Relaxed structures: F-43m CdSe(110) on Fm-3m MgO(100)

2 cells of CdSe(110) on 6 of MgO(100), with [001] along [011]; the film is strained by +2.7% and −3.1% in the plane and +0.8% along its normal. The learned potential PET-MAD placed the film on the substrate, for up to three pairs of terminations. DFT then relaxed up to 6 Å on each side of the interface, with the rest of the substrate held and the rest of the film rigid, and the same atoms of each slab alone.

The strained slab of F-43m CdSe(110) alone (22 Cd and 22 Se atoms), relaxed in r2SCAN+rVV10:
44
Lattice="5.9181 0 0 0 8.8772 0 0 0 35.84" pbc="T T F"
Se 2.957 0.711 6.865
Se 2.958 5.149 6.864
Cd 1.808 2.931 7.569
Cd 1.809 7.369 7.569
Cd 4.304 0.709 9.112
Cd 4.304 5.147 9.112
Se 5.761 2.928 9.271
Se 5.758 7.367 9.271
Se 2.83 0.7 11.36
Cd 1.374 2.919 11.438
Se 2.83 5.139 11.36
Cd 1.373 7.357 11.438
Cd 4.294 0.69 13.567
Se 5.746 2.91 13.566
Cd 4.294 5.129 13.567
Se 5.746 7.348 13.566
Se 2.787 0.69 15.742
Cd 1.335 2.909 15.743
Se 2.787 5.129 15.742
Cd 1.335 7.348 15.743
Cd 4.294 0.69 17.92
Se 5.746 2.91 17.919
Cd 4.294 5.129 17.92
Se 5.746 7.348 17.919
Se 2.787 0.69 20.096
Cd 1.335 2.909 20.097
Se 2.787 5.129 20.096
Cd 1.335 7.348 20.097
Cd 4.294 0.69 22.274
Se 5.746 2.91 22.273
Cd 4.294 5.129 22.274
Se 5.746 7.348 22.273
Cd 1.37 2.918 24.402
Cd 1.37 7.357 24.402
Se 2.829 0.7 24.477
Se 2.829 5.138 24.477
Se 5.756 2.928 26.57
Se 5.756 7.367 26.57
Cd 4.301 0.709 26.727
Cd 4.301 5.147 26.727
Cd 1.807 2.93 28.272
Cd 1.807 7.369 28.272
Se 2.958 0.71 28.976
Se 2.958 5.149 28.976
